Relaxed structures from a DFT study of these cases:
- a Ga vacancy with added 3 H near the interface of amorphous Al2O3 on amorphous InGaZnO4
- a Ga vacancy near the interface of amorphous Al2O3 on amorphous InGaZnO4

They can include metastable forms and reference structures, such as a clean host or a free molecule. Learned potentials proposed many of the starting structures, and made any amorphous part.

A periodic cell (Al52Ga19In20O158Zn20, charge +1, net moment 2 μB), relaxed in HSE06:
269
Lattice="11 0 0 0 11 0 0 0 25.6374" pbc="T T T"
O 7.56 9.464 0.217
O 0.242 9.912 0.24
Ga 8.28 3.738 0.291
In 2.568 3.937 0.491
Zn 6.898 0.226 0.635
O 5.683 7.195 0.632
Zn 3.528 0.527 0.65
Ga 5.672 5.309 1.048
In 3.563 7.508 1.038
In 9.389 9.066 1.031
O 8.981 5.3 1.066
In 10.945 6.127 1.126
O 1.378 7.707 1.106
O 5.841 3.215 1.166
O 3.822 5.388 1.286
O 3.072 2.184 1.634
O 9.054 2.648 1.593
Zn 10.957 2.882 1.605
O 3.327 9.814 1.596
O 0.391 0.959 1.733
Zn 1.452 9.633 1.809
O 0.912 4.45 2.164
O 5.822 0.265 2.33
Ga 5.791 2.087 2.545
O 9.646 7.519 2.493
O 8.801 10.549 2.483
O 6.369 5.548 2.839
Zn 8.437 5.783 2.905
O 4.287 7.686 3.046
Ga 10.368 0.273 3.074
Ga 2.844 1.968 3.421
Zn 8.833 2.821 3.489
O 0.402 9.703 3.476
In 4.26 9.853 3.469
O 1.05 6.676 3.686
O 7.134 2.049 3.825
O 4.593 2.637 3.875
Zn 4.979 4.648 3.942
Ga 1.324 4.835 3.945
Ga 10.743 7.948 3.914
In 7.376 10.873 4.106
O 2.913 0.326 4.203
O 9.337 4.508 4.205
Zn 2.876 7.068 4.203
In 6.017 7.302 4.241
O 1.649 2.969 4.343
O 6.02 9.355 4.404
O 10.101 1.419 4.491
O 3.199 5.14 4.551
O 7.905 6.856 4.947
Zn 1.577 10.109 5.029
O 2.943 8.771 5.097
Ga 5.76 2.369 5.446
O 6.177 4.188 5.5
O 8.739 10.035 5.494
Zn 0.132 2.875 5.635
O 10.642 8.09 5.709
O 6.599 0.836 5.929
O 0.838 4.85 5.867
In 8.307 4.968 5.896
O 5.069 6.796 6.079
In 2.757 3.941 6.301
In 9.788 0.479 6.486
In 8.665 8.174 6.499
O 4.192 2.296 6.571
Zn 0.317 6.516 6.679
O 0.825 10.671 6.741
In 3.833 8.217 6.881
Zn 2.791 0.843 7.007
O 1.535 2.42 7.127
O 9.782 2.547 7.059
Zn 5.718 5.299 7.23
O 9.427 6.269 7.287
O 4.183 10.3 7.271
O 1.72 7.657 7.618
In 6.401 10.735 7.63
O 7.517 4.372 7.719
O 7.054 8.729 7.728
O 3.976 4.469 7.932
Ga 0.834 9.277 7.97
O 8.466 0.36 8.153
In 8.101 2.496 8.481
Ga 4.441 2.56 8.487
O 6.121 1.77 8.632
In 0.266 3.037 8.747
O 10.178 9.038 8.742
Zn 8.695 5.466 8.931
O 4.139 8.199 8.979
O 3.398 1.055 9.061
O 5.849 5.908 9.19
Ga 3.903 10.116 9.165
O 2.003 9.74 9.402
In 6.253 7.944 9.466
O 10.985 1.146 9.586
Zn 2.189 7.529 9.604
O 9.398 3.734 9.661
O 1.631 4.163 9.713
Ga 4.236 5.162 9.687
O 5.704 10.244 9.792
Zn 1.723 0.597 10.031
In 9.439 10.874 9.971
O 8.442 7.008 10.137
O 4.529 3.403 10.204
Ga 10.076 7.908 10.3
Zn 6.187 1.048 10.513
O 0.554 6.893 10.497
O 8.091 1.406 10.621
O 3.274 6.302 10.782
O 9.887 9.426 11.399
In 1.278 5.062 11.51
O 5.986 7.457 11.515
Ga 3.614 2.612 11.586
Zn 7.388 6.144 11.597
O 2.263 1.38 11.68
In 9.076 2.876 11.692
Ga 4.232 7.471 11.92
O 3.626 9.345 11.883
O 5.069 1.462 12.11
O 10.949 3.39 12.306
O 8.069 4.613 12.362
O 2.981 4.036 12.505
Zn 4.899 10.472 12.656
O 10.226 0.816 12.765
Ga 0.928 1.541 12.898
Ga 10.632 9.934 13.085
O 8.261 7.712 13.202
O 0.703 8.339 13.328
Ga 2.434 9.056 13.349
O 7.525 8.63 13.386
O 0.598 5.549 13.464
O 3.412 7.34 13.504
O 7.883 2.235 13.657
Ga 6.026 1.877 13.756
O 1.403 10.723 13.794
O 5.85 3.747 13.863
Al 7.677 4.127 14.034
Zn 4.026 4.387 14.003
O 6.127 10.901 13.965
Al 0.03 4.01 14.109
O 1.022 2.555 14.357
Al 0.618 6.967 14.456
O 9.538 10.005 14.56
O 9.385 3.904 14.82
In 9.237 1.087 14.85
O 7.369 5.596 15.057
O 3.125 9.294 15.084
O 4.054 5.684 15.445
O 10.132 7.194 15.374
Al 3.7 7.53 15.378
O 5.311 1.648 15.544
O 5.579 7.593 15.517
O 1.917 6.809 15.602
Al 1.886 10.437 15.64
Al 6.085 0.068 15.733
O 3.049 3.471 15.818
Al 5.768 5.841 15.944
Al 9.831 8.915 15.898
O 0.625 4.313 16.02
Al 8.598 6.494 16.035
Al 1.354 2.545 16.106
Al 2.341 5.136 16.129
O 7.761 0.373 16.236
O 2.181 1.009 16.286
O 10.472 1.937 16.411
O 8.234 8.255 16.375
O 0.434 9.612 16.36
Al 4.554 2.874 16.561
Al 9.756 3.624 16.667
O 5.471 9.826 16.79
O 5.689 4.21 16.853
Al 6.526 8.302 16.883
O 8.029 2.882 17.215
O 8.949 5.196 17.199
O 3.795 7.698 17.345
O 6.751 6.392 17.437
Al 7.266 4.427 17.637
O 2.669 10.186 17.69
Al 7.839 1.231 17.79
Al 4.137 9.328 17.846
O 2.408 5.261 17.879
O 4.178 2.016 18.021
O 1.48 2.615 18.037
Al 0.914 9.591 18.099
Al 2.56 1.054 18.164
Al 2.654 6.906 18.419
O 10.288 3.55 18.498
O 6.418 0.608 18.646
O 1.303 7.968 18.62
Al 10.841 1.834 18.683
Al 1.092 4.331 18.707
O 6.705 8.564 18.679
O 10.17 9.134 18.652
O 0.822 0.245 18.817
O 9.277 0.876 18.75
O 0.075 5.774 18.984
Al 7.191 6.876 19.161
Al 9.41 5.074 19.268
O 7.485 4.718 19.37
O 8.908 6.865 19.405
Al 10.641 7.479 19.351
Al 5.042 1.539 19.518
O 4.511 9.361 19.629
Al 9.44 10.367 19.667
Al 6.332 10.013 19.782
O 3.26 0.869 19.92
O 3.438 6.742 19.985
O 5.935 6.408 20.332
O 0.435 1.954 20.446
O 1.878 4.249 20.367
O 5.939 2.822 20.478
O 7.944 10.232 20.497
Al 0.953 0.229 20.719
Al 4.827 7.779 20.738
Al 6.154 4.643 20.783
O 5.521 0.369 20.887
O 2 9.757 20.852
O 9.758 4.697 20.978
Al 3.699 10.441 20.964
Al 2.937 5.483 21.1
O 0.056 7.494 21.073
O 10.393 10.455 21.1
O 6.188 8.795 21.431
Al 1.296 3.006 21.499
O 4.369 4.594 21.665
Al 6.575 1.673 21.813
Al 0.038 5.782 21.837
Al 1.622 8.188 21.789
O 3.598 8.302 21.995
Al 7.572 9.635 22.116
O 8.234 2.356 22.247
O 1.809 6.308 22.171
O 7.163 4.87 22.309
Al 8.84 4.204 22.408
O 0.98 0.51 22.528
O 2.688 2.466 22.512
O 0.453 3.998 22.649
O 3.835 10.935 22.762
Al 4.139 3.373 22.921
Al 10.582 10.27 22.87
O 6.975 0.117 22.996
O 9.035 9.087 22.972
O 5.588 2.382 23.135
O 9.765 5.93 23.113
Al 2.449 0.865 23.308
O 0.746 8.899 23.283
O 5.017 6.489 23.594
Al 4.131 7.953 23.62
Al 6.555 5.777 23.708
Al 9.263 7.472 23.743
Al 5.332 10.857 23.713
Al 8.676 1.721 23.854
O 9.972 0.535 24.181
O 9.299 3.533 24.196
O 7.568 7.174 24.182
O 5.352 9.154 24.235
Al 0.084 3.929 24.329
O 4.052 3.479 24.688
O 2.814 8.075 24.754
O 2.116 0.525 24.961
Al 5.696 2.64 25.018
Al 1.023 8.41 25.002
O 6.673 4.623 25.097
O 5.179 0.81 25.22
O 7.482 1.958 25.165
O 0.996 5.123 25.217
O 10.255 7.667 25.21
Al 6.537 8.226 25.174
O 0.559 2.565 25.333
Al 0.414 0.741 25.494

A periodic cell (Al52Ga19In20O158Zn20, net moment 1 μB), relaxed in HSE06:
269
Lattice="11 0 0 0 11 0 0 0 25.6374" pbc="T T T"
O 7.57 9.484 0.227
O 0.261 9.936 0.245
Ga 8.295 3.772 0.313
In 2.576 3.969 0.498
Zn 6.919 0.251 0.645
O 5.699 7.212 0.645
Zn 3.547 0.56 0.675
In 3.579 7.531 1.045
In 9.405 9.094 1.043
Ga 5.684 5.327 1.068
O 8.986 5.335 1.09
In 10.957 6.151 1.149
O 1.393 7.732 1.117
O 5.848 3.237 1.174
O 3.833 5.414 1.287
O 3.089 2.224 1.636
O 9.086 2.68 1.594
Zn 10.991 2.908 1.622
O 3.36 9.821 1.58
O 0.411 0.984 1.736
Zn 1.483 9.666 1.81
O 0.94 4.484 2.168
O 5.84 0.297 2.33
O 9.681 7.549 2.502
O 8.825 10.584 2.47
Ga 5.823 2.119 2.564
O 6.382 5.559 2.847
Zn 8.457 5.816 2.945
O 4.313 7.698 3.05
Ga 10.393 0.293 3.083
Ga 2.869 2.014 3.426
Zn 8.88 2.84 3.502
O 0.434 9.728 3.47
In 4.296 9.871 3.458
O 1.084 6.692 3.695
O 7.176 2.08 3.815
O 4.62 2.666 3.887
Ga 10.79 7.977 3.915
Zn 5.011 4.672 3.967
Ga 1.365 4.848 3.962
O 2.945 0.349 4.137
In 7.403 10.913 4.104
O 9.369 4.527 4.227
Zn 2.906 7.089 4.222
O 1.638 2.986 4.317
In 6.031 7.319 4.263
O 6.057 9.376 4.391
O 10.125 1.441 4.488
O 3.23 5.157 4.573
O 7.93 6.853 4.913
Zn 1.636 10.173 5.01
O 2.978 8.808 5.074
Ga 5.746 2.412 5.49
O 6.194 4.221 5.523
O 8.763 10.067 5.473
Zn 0.176 2.914 5.646
O 10.66 8.109 5.707
O 6.608 0.879 5.91
O 0.899 4.882 5.886
In 8.297 4.964 5.905
O 5.069 6.805 6.088
In 2.835 4.063 6.403
In 9.818 0.497 6.501
In 8.687 8.187 6.466
O 4.197 2.379 6.601
Zn 0.323 6.53 6.677
O 0.83 10.695 6.683
In 3.868 8.286 6.873
O 9.794 2.582 7.027
Zn 2.799 0.907 7.08
O 1.574 2.523 7.148
O 4.183 10.38 7.221
Zn 5.713 5.363 7.327
O 9.435 6.27 7.274
O 1.737 7.65 7.574
In 6.467 10.747 7.579
O 7.509 4.376 7.74
O 7.081 8.709 7.651
Ga 0.822 9.277 7.897
O 4.038 4.517 8.096
O 8.504 0.364 8.15
In 8.149 2.494 8.485
O 6.146 1.882 8.641
Ga 4.462 2.637 8.556
In 0.287 2.956 8.748
O 10.182 9.007 8.719
Zn 8.684 5.457 8.907
O 4.216 8.27 8.928
O 3.375 1.121 9.067
Ga 3.959 10.195 9.139
O 2.023 9.735 9.242
O 0.074 0.991 9.312
O 5.981 6.029 9.27
Zn 2.265 7.579 9.543
In 6.314 8.102 9.49
O 9.511 3.764 9.629
O 5.843 10.316 9.571
O 1.641 3.88 10.024
In 9.519 10.883 10.043
Zn 1.709 0.478 10.131
Ga 4.551 5.209 10.065
O 8.367 6.907 10.171
Ga 9.981 7.83 10.208
O 4.495 3.366 10.355
O 0.507 6.862 10.39
Zn 6.212 1.106 10.471
O 8.19 1.472 10.544
O 3.265 6.422 10.74
Ga 2.882 3.034 11.188
O 3.793 9.845 11.27
O 9.513 9.206 11.362
Zn 7.27 5.957 11.536
In 1.098 5.224 11.58
O 5.985 8.25 11.605
O 2.298 1.42 11.71
In 9.128 2.887 11.679
O 2.577 9.778 11.708
O 5.4 5.578 11.948
Ga 4.505 7.187 11.988
O 10.609 0.421 12.142
O 5.507 0.874 12.166
O 10.971 3.36 12.354
O 8.209 4.585 12.433
Zn 5.901 9.941 12.544
O 2.761 4.219 12.577
Ga 10.429 9.75 12.911
Ga 1.019 1.288 12.987
O 0.652 8.36 13.344
Zn 4.449 4.507 13.448
O 3.604 7.756 13.414
O 0.288 5.579 13.471
Ga 2.365 9.156 13.529
O 8.102 2.068 13.631
Ga 6.198 1.585 13.718
O 6.006 3.477 13.89
O 1.514 10.772 14.021
Al 10.95 3.938 14.124
Al 7.724 4.034 14.053
O 6.499 10.634 14.184
O 0.538 2.22 14.465
Al 0.537 6.962 14.463
O 9.557 10.091 14.49
In 9.347 1.135 15.044
O 9.337 3.816 14.951
O 7.374 5.575 15.023
O 4.108 5.628 15.174
Al 3.73 7.522 15.333
O 3.059 9.233 15.273
O 1.973 6.741 15.414
O 10.087 7.256 15.392
O 5.409 1.508 15.549
O 5.576 7.563 15.533
O 3.032 3.369 15.788
Al 1.889 10.442 15.802
O 0.69 4.278 15.857
Al 5.757 5.796 15.867
Al 9.763 8.987 15.862
Al 6.238 10.986 15.856
Al 2.437 5.06 15.959
Al 8.557 6.514 16.032
Al 1.339 2.545 16.13
O 7.908 0.336 16.414
O 2.159 1.032 16.384
O 8.188 8.284 16.371
O 0.339 9.674 16.43
Al 4.577 2.79 16.451
O 10.465 1.956 16.686
Al 9.683 3.622 16.769
O 5.664 4.195 16.801
Al 6.492 8.253 16.927
O 5.482 9.786 16.87
O 8.934 5.227 17.216
O 7.994 2.906 17.318
O 3.785 7.656 17.337
O 6.735 6.371 17.432
Al 7.21 4.465 17.652
O 2.37 5.278 17.747
O 2.626 10.185 17.729
Al 4.089 9.301 17.835
Al 7.858 1.26 17.914
O 4.211 2.016 17.994
O 1.496 2.669 18.085
Al 2.566 1.108 18.2
Al 0.861 9.622 18.16
Al 2.613 6.887 18.383
O 10.296 3.617 18.545
O 1.281 7.982 18.604
O 6.417 0.597 18.679
Al 10.84 1.872 18.686
Al 1.125 4.366 18.706
O 6.698 8.52 18.727
O 10.159 9.171 18.759
O 0.81 0.28 18.866
O 9.263 0.951 18.912
O 0.109 5.806 19.042
Al 7.187 6.84 19.191
Al 9.426 5.105 19.294
O 7.46 4.769 19.387
O 8.912 6.874 19.423
Al 10.637 7.507 19.386
Al 5.047 1.552 19.511
O 4.489 9.368 19.629
Al 9.427 10.408 19.746
Al 6.317 9.997 19.794
O 3.271 0.911 19.928
O 3.413 6.744 19.954
O 1.914 4.271 20.362
O 5.909 6.413 20.36
O 0.44 1.991 20.479
O 5.946 2.831 20.486
O 7.92 10.223 20.531
Al 4.803 7.794 20.721
Al 0.93 0.266 20.761
Al 6.137 4.654 20.809
O 5.506 0.377 20.9
O 1.994 9.795 20.876
O 9.746 4.723 21.006
Al 3.7 10.478 20.964
Al 2.941 5.514 21.108
O 0.048 7.528 21.107
O 10.377 10.497 21.17
Al 1.319 3.044 21.503
O 6.155 8.803 21.456
O 4.367 4.613 21.679
Al 6.569 1.675 21.828
Al 1.62 8.216 21.81
Al 0.036 5.808 21.855
O 3.582 8.287 21.998
Al 7.548 9.633 22.146
O 1.806 6.328 22.177
O 8.229 2.368 22.268
O 7.158 4.885 22.327
Al 8.83 4.217 22.426
O 2.698 2.484 22.525
O 0.98 0.532 22.572
O 0.476 4.034 22.656
O 3.83 10.944 22.776
Al 4.144 3.394 22.937
Al 10.579 10.292 22.92
O 6.96 0.126 23.01
O 9.023 9.104 23.004
O 5.592 2.405 23.146
O 9.77 5.949 23.139
Al 2.456 0.887 23.329
O 0.746 8.918 23.306
O 5.012 6.491 23.619
Al 4.134 7.959 23.622
Al 6.555 5.794 23.727
Al 5.325 10.865 23.73
Al 9.266 7.491 23.767
Al 8.687 1.75 23.877
O 9.97 0.557 24.217
O 9.31 3.555 24.204
O 7.567 7.191 24.192
O 5.354 9.161 24.245
Al 0.095 3.961 24.333
O 4.062 3.503 24.699
O 2.821 8.087 24.757
O 2.136 0.555 24.985
Al 5.706 2.66 25.031
Al 1.034 8.426 25.02
O 6.69 4.642 25.111
O 5.187 0.829 25.227
O 7.49 1.979 25.181
O 1 5.156 25.224
O 10.261 7.69 25.228
Al 6.545 8.246 25.19
O 0.575 2.595 25.334
Al 0.431 0.769 25.509

A periodic cell (Al52Ga19In20O158Zn20, net moment 1 μB), relaxed in HSE06:
269
Lattice="11 0 0 0 11 0 0 0 25.6374" pbc="T T T"
O 7.574 9.477 0.227
Ga 8.283 3.751 0.312
O 0.254 9.93 0.253
In 2.571 3.961 0.496
Zn 6.906 0.237 0.65
O 5.69 7.208 0.626
Zn 3.535 0.555 0.669
Ga 5.683 5.325 1.044
In 3.568 7.526 1.048
O 8.982 5.322 1.065
In 10.951 6.145 1.132
O 1.387 7.726 1.109
In 9.403 9.087 1.053
O 5.86 3.23 1.173
O 3.834 5.404 1.284
O 3.072 2.219 1.631
O 9.064 2.67 1.61
Zn 10.971 2.9 1.632
O 3.348 9.826 1.581
O 0.395 0.976 1.746
Zn 1.476 9.655 1.822
O 0.916 4.483 2.169
O 5.835 0.293 2.326
O 9.68 7.528 2.498
O 8.823 10.562 2.501
Ga 5.822 2.107 2.561
O 6.385 5.565 2.822
Zn 8.454 5.795 2.916
O 4.301 7.708 3.035
Ga 10.392 0.281 3.104
Ga 2.855 2.008 3.424
Zn 8.872 2.821 3.521
O 0.435 9.718 3.486
In 4.286 9.876 3.462
O 1.11 6.708 3.697
O 7.158 2.069 3.841
O 4.61 2.656 3.873
Zn 4.986 4.668 3.914
Ga 10.788 7.959 3.917
Ga 1.345 4.862 3.957
O 2.927 0.346 4.144
In 7.414 10.91 4.147
O 9.355 4.527 4.21
In 6.041 7.332 4.21
O 1.632 2.99 4.323
Zn 2.939 7.085 4.27
O 6.06 9.382 4.373
O 10.117 1.429 4.506
O 3.213 5.137 4.539
O 7.913 6.872 4.936
Zn 1.635 10.145 5.035
O 3.001 8.816 5.102
Ga 5.754 2.401 5.473
O 6.173 4.228 5.474
O 8.78 10.075 5.515
Zn 0.164 2.894 5.643
O 10.641 8.095 5.701
O 6.594 0.864 5.948
O 0.87 4.894 5.884
In 8.312 4.989 5.896
O 4.991 6.821 5.975
In 2.806 4.028 6.354
In 8.674 8.203 6.505
In 9.847 0.466 6.568
O 4.206 2.356 6.588
Zn 0.308 6.551 6.692
O 0.887 10.694 6.736
In 3.894 8.273 6.91
Zn 2.812 0.919 7.095
O 1.565 2.51 7.141
O 9.821 2.537 7.05
Zn 5.641 5.321 7.133
O 9.405 6.286 7.298
O 4.156 10.355 7.295
O 1.751 7.703 7.601
O 7.527 4.287 7.671
O 7.048 8.757 7.687
In 6.431 10.777 7.663
O 3.989 4.517 8.019
Ga 0.875 9.329 7.995
O 8.494 0.349 8.213
In 8.149 2.471 8.477
Ga 4.478 2.687 8.537
O 6.135 1.849 8.654
O 10.197 9.011 8.675
In 0.287 2.96 8.754
Zn 8.545 5.454 8.893
O 5.976 6.056 8.908
O 4.206 8.236 9.012
O 3.393 1.159 9.091
Ga 3.931 10.162 9.19
O 0.071 0.971 9.286
Zn 2.2 7.514 9.544
In 6.337 8.02 9.513
O 2.042 9.734 9.453
O 9.483 3.775 9.614
O 5.739 10.311 9.706
O 1.681 3.768 10.049
Ga 4.638 5.36 9.959
Zn 1.718 0.567 10.128
O 8.338 6.956 10.121
Ga 9.982 7.832 10.148
In 9.518 10.925 10.111
O 4.6 3.515 10.306
O 0.457 6.801 10.356
Zn 6.195 1.148 10.521
O 8.164 1.494 10.601
O 3.104 6.265 10.7
Ga 3.043 3.004 11.166
O 9.653 9.221 11.33
O 5.545 6.385 11.429
In 9.072 3.002 11.645
In 1.155 5.177 11.555
O 2.385 1.393 11.7
O 6.715 8.871 11.686
Zn 7.454 6.263 11.824
Ga 4.078 7.3 11.974
O 3.797 9.21 11.955
O 5.284 1.215 12.147
O 10.663 0.461 12.169
O 10.897 3.467 12.324
O 8.123 4.65 12.456
O 2.821 4.146 12.569
O 7.314 8.161 12.597
Zn 5.325 10.271 12.559
Ga 10.52 9.764 12.901
Ga 1.121 1.27 12.991
O 0.751 8.401 13.309
Ga 2.554 9.123 13.4
O 0.492 5.575 13.516
O 3.263 7.286 13.562
Ga 6.101 1.718 13.725
O 8.003 2.159 13.654
O 5.914 3.616 13.916
Zn 4.112 4.278 13.901
O 1.678 10.743 13.928
Al 10.979 3.966 14.095
Al 7.688 4.068 14.077
O 6.317 10.774 14.1
O 0.692 2.315 14.393
Al 0.655 7.01 14.454
O 9.596 10.131 14.461
O 9.363 3.852 14.905
In 9.248 1.151 15.014
O 7.372 5.587 15.053
O 3.157 9.203 15.195
O 10.104 7.266 15.275
O 4.052 5.611 15.398
Al 3.675 7.462 15.409
O 5.554 7.551 15.534
O 5.366 1.585 15.576
O 1.888 6.76 15.662
Al 1.964 10.396 15.734
Al 6.156 0.026 15.805
O 3.034 3.392 15.763
Al 9.797 8.98 15.796
Al 5.758 5.807 15.928
O 0.642 4.248 15.961
Al 8.608 6.518 15.992
Al 1.327 2.504 16.109
Al 2.357 5.071 16.097
O 2.175 1.001 16.343
O 8.225 8.28 16.339
O 7.834 0.341 16.36
O 0.396 9.631 16.364
Al 4.566 2.827 16.528
O 10.472 1.931 16.596
Al 9.765 3.651 16.721
O 5.484 9.794 16.843
O 5.689 4.19 16.852
Al 6.519 8.269 16.889
O 8.971 5.239 17.194
O 8.037 2.902 17.265
O 6.752 6.379 17.442
O 3.799 7.643 17.38
Al 7.265 4.458 17.638
O 2.649 10.157 17.689
Al 4.119 9.288 17.843
Al 7.843 1.259 17.873
O 2.4 5.223 17.861
O 4.178 2.022 18.027
O 1.489 2.628 18.062
Al 0.872 9.591 18.108
Al 2.556 1.067 18.185
Al 2.619 6.872 18.416
O 10.3 3.587 18.533
O 1.288 7.969 18.618
O 6.41 0.61 18.673
Al 10.837 1.842 18.662
Al 1.109 4.321 18.745
O 6.72 8.543 18.696
O 10.166 9.15 18.717
O 0.819 0.248 18.829
O 9.265 0.914 18.846
O 0.106 5.783 19.045
Al 7.197 6.861 19.174
Al 9.426 5.089 19.297
O 7.491 4.737 19.377
O 8.917 6.866 19.429
Al 10.643 7.492 19.382
Al 5.035 1.539 19.526
O 4.504 9.353 19.631
Al 9.431 10.384 19.712
Al 6.325 9.998 19.786
O 3.26 0.867 19.927
O 3.414 6.734 19.989
O 5.923 6.402 20.335
O 0.442 1.964 20.449
O 1.897 4.242 20.394
O 5.944 2.82 20.486
O 7.929 10.23 20.519
Al 0.945 0.24 20.73
Al 4.814 7.774 20.731
Al 6.152 4.644 20.791
O 5.509 0.364 20.901
O 1.994 9.767 20.87
O 9.755 4.704 21.006
Al 3.698 10.439 20.973
Al 2.938 5.486 21.122
O 0.053 7.509 21.106
O 10.386 10.476 21.137
O 6.178 8.786 21.442
Al 1.3 3 21.518
O 4.375 4.597 21.678
Al 6.574 1.667 21.823
Al 1.621 8.199 21.808
Al 0.04 5.789 21.856
O 3.595 8.304 21.998
Al 7.559 9.629 22.134
O 1.809 6.313 22.19
O 8.232 2.358 22.262
O 7.164 4.877 22.316
Al 8.835 4.205 22.426
O 0.981 0.532 22.542
O 2.698 2.469 22.528
O 0.46 4.001 22.664
O 3.83 10.933 22.777
Al 4.146 3.378 22.934
Al 10.583 10.287 22.896
O 6.969 0.118 23.005
O 9.031 9.096 22.988
O 5.592 2.385 23.144
O 9.773 5.937 23.137
Al 2.452 0.872 23.323
O 0.751 8.918 23.3
O 5.016 6.495 23.591
Al 4.138 7.963 23.623
Al 6.556 5.789 23.711
Al 5.33 10.867 23.725
Al 9.269 7.483 23.758
Al 8.682 1.733 23.871
O 9.975 0.547 24.201
O 9.3 3.542 24.205
O 7.569 7.185 24.183
O 5.362 9.162 24.238
Al 0.083 3.944 24.341
O 4.062 3.494 24.697
O 2.822 8.086 24.756
O 2.121 0.545 24.977
Al 5.704 2.65 25.03
Al 1.032 8.428 25.017
O 6.679 4.633 25.096
O 5.181 0.823 25.227
O 7.488 1.965 25.178
O 1.001 5.142 25.219
O 10.26 7.688 25.221
Al 6.549 8.242 25.181
O 0.557 2.583 25.347
Al 0.421 0.76 25.516
